Relaxed structures: In0.3125Al0.3125Ga0.375As0.5Sb0.5/In0.875Al0.125As on InP(110)

Each layer is strained to the substrate's lattice, and an alloy is one quasirandom cell.

Bulk In0.3125Al0.3125Ga0.375As0.5Sb0.5, strained in its (110) plane (5 Al, 8 As, 6 Ga, 5 In and 8 Sb atoms), relaxed in r2SCAN+rVV10:
32
Lattice="8.3226 0 0 0 11.77 0 0 0 8.6433" pbc="T T T"
Sb 1.936 4.358 1.021
Ga 8.26 0.018 1.062
Sb 6.348 4.463 1.116
In 4.111 6.008 1.059
Sb 2.068 10.273 1.094
As 6.296 10.306 1.107
Ga 0.012 6.077 1.2
Al 4.284 11.714 1.175
As 4.21 1.309 3.18
In 2.05 2.742 3.242
As 8.294 1.2 3.273
In 6.293 2.85 3.339
As 8.295 7.404 3.277
Al 6.383 8.951 3.251
Sb 4.172 7.511 3.364
Al 1.924 8.859 3.361
As 6.29 4.515 5.35
Ga 8.253 5.966 5.31
In 4.159 11.624 5.333
Al 4.265 5.859 5.403
As 1.938 10.249 5.378
As 6.384 10.244 5.39
Ga 0 11.715 5.412
Sb 2.05 4.409 5.452
In 6.373 2.982 7.448
Sb 4.195 7.533 7.424
Ga 2.025 8.94 7.445
As 0.026 1.293 7.52
Ga 1.91 2.836 7.548
Sb 4.103 1.42 7.628
Sb 8.285 7.39 7.557
Al 6.293 9.072 7.572

A superlattice of the two layers (14 Al, 48 As, 12 Ga, 38 In and 16 Sb atoms), relaxed in r2SCAN:
128
Lattice="8.3226 0 0 0 11.77 0 0 0 34.6684" pbc="T T T"
Al 4.296 0.001 1.049
Sb 1.967 4.529 1.013
Sb 6.332 4.492 1.043
In 4.165 6.131 1.027
Ga 8.289 6.172 1.079
As 6.254 10.272 1.102
Sb 2.08 10.36 1.238
Ga 8.212 11.763 1.159
As 4.216 1.389 3.059
In 2.047 2.823 3.189
As 8.273 7.444 3.224
As 8.279 1.28 3.293
In 6.284 2.943 3.317
Al 6.368 9.001 3.272
Sb 4.173 7.558 3.38
Al 1.914 8.883 3.419
In 4.15 11.702 5.236
Ga 8.249 6.016 5.266
Ga 0.001 0.021 5.421
Sb 2.04 4.448 5.44
As 6.288 4.567 5.355
Al 4.258 5.893 5.4
As 1.934 10.311 5.398
As 6.378 10.325 5.379
Sb 4.194 7.578 7.415
As 0.027 1.359 7.525
In 6.366 3.037 7.459
Sb 8.283 7.45 7.511
Ga 2.03 8.997 7.456
Al 6.286 9.128 7.546
Sb 4.099 1.467 7.567
Ga 1.914 2.895 7.551
Ga 8.259 0.069 9.687
Sb 1.936 4.408 9.677
In 4.11 6.063 9.703
Sb 2.07 10.33 9.743
As 6.292 10.365 9.72
Al 4.282 0.004 9.768
Sb 6.346 4.513 9.777
Ga 0.011 6.131 9.795
As 4.212 1.353 11.786
As 8.293 1.248 11.887
In 2.054 2.786 11.909
As 8.297 7.474 11.859
Al 6.384 9.018 11.86
In 6.29 2.899 12.011
Sb 4.181 7.578 12.005
Al 1.929 8.917 12.008
Ga 8.258 6.031 13.871
In 4.16 11.657 13.935
Ga 0.014 0.001 14.017
As 6.3 4.576 14.022
Al 4.273 5.913 14.028
As 6.39 10.284 14.014
Sb 2.052 4.493 14.094
As 1.944 10.275 14.052
As 0.066 1.459 16.037
Sb 8.295 7.394 16.125
Sb 4.182 7.465 16.136
Ga 2.046 8.941 16.123
Al 6.27 9.025 16.145
Sb 4.095 1.53 16.173
Ga 1.954 2.982 16.242
In 6.362 3.082 16.168
As 2.066 10.203 18.231
In 0.016 0.024 18.258
As 6.264 10.233 18.278
As 2.053 4.23 18.354
As 6.249 4.338 18.441
In 4.124 5.822 18.377
In 0.021 5.855 18.465
In 4.154 11.728 18.457
As -0.001 1.335 20.528
As 4.146 7.281 20.535
In 6.222 8.835 20.531
In 2.096 8.858 20.491
In 6.222 2.843 20.578
In 2.1 2.853 20.598
As 0.01 7.336 20.607
As 4.165 1.257 20.742
As 6.242 4.338 22.716
As 2.083 4.375 22.733
In 4.18 5.901 22.746
As 2.179 10.296 22.69
In 8.294 11.678 22.728
In 8.305 5.898 22.783
As 6.137 10.191 22.826
Al 4.182 11.677 22.799
As 4.161 1.289 24.834
As 0.001 1.374 24.89
In 2.103 2.88 24.871
In 6.221 2.875 24.867
As 4.261 7.376 24.902
As 8.223 7.397 24.93
In 2.092 8.821 24.856
Al 6.228 8.814 24.895
As 2.09 4.334 27.047
As 6.234 4.311 27.047
In 4.175 5.878 27.046
As 6.242 10.121 26.992
In 8.309 5.88 27.093
As 2.079 10.213 27.063
In 4.185 11.71 27.099
In 8.297 11.71 27.073
In 2.109 2.892 29.243
In 6.224 2.886 29.226
As 8.32 1.374 29.267
As 0.004 7.282 29.32
As 4.16 7.262 29.252
In 2.094 8.815 29.258
In 6.232 8.81 29.286
As 4.177 1.286 29.379
As 2.082 4.339 31.43
As 6.249 4.319 31.395
As 2.177 10.34 31.38
In 4.184 5.877 31.462
In 8.307 5.883 31.54
As 6.155 10.24 31.521
Al 4.192 11.703 31.458
In 8.3 11.719 31.47
In 2.087 2.796 33.532
In 6.241 2.822 33.51
As 4.278 7.509 33.51
In 2.078 8.894 33.548
As 4.18 1.219 33.569
Al 6.247 8.935 33.629
As 8.308 1.283 33.729
As 8.214 7.468 33.657
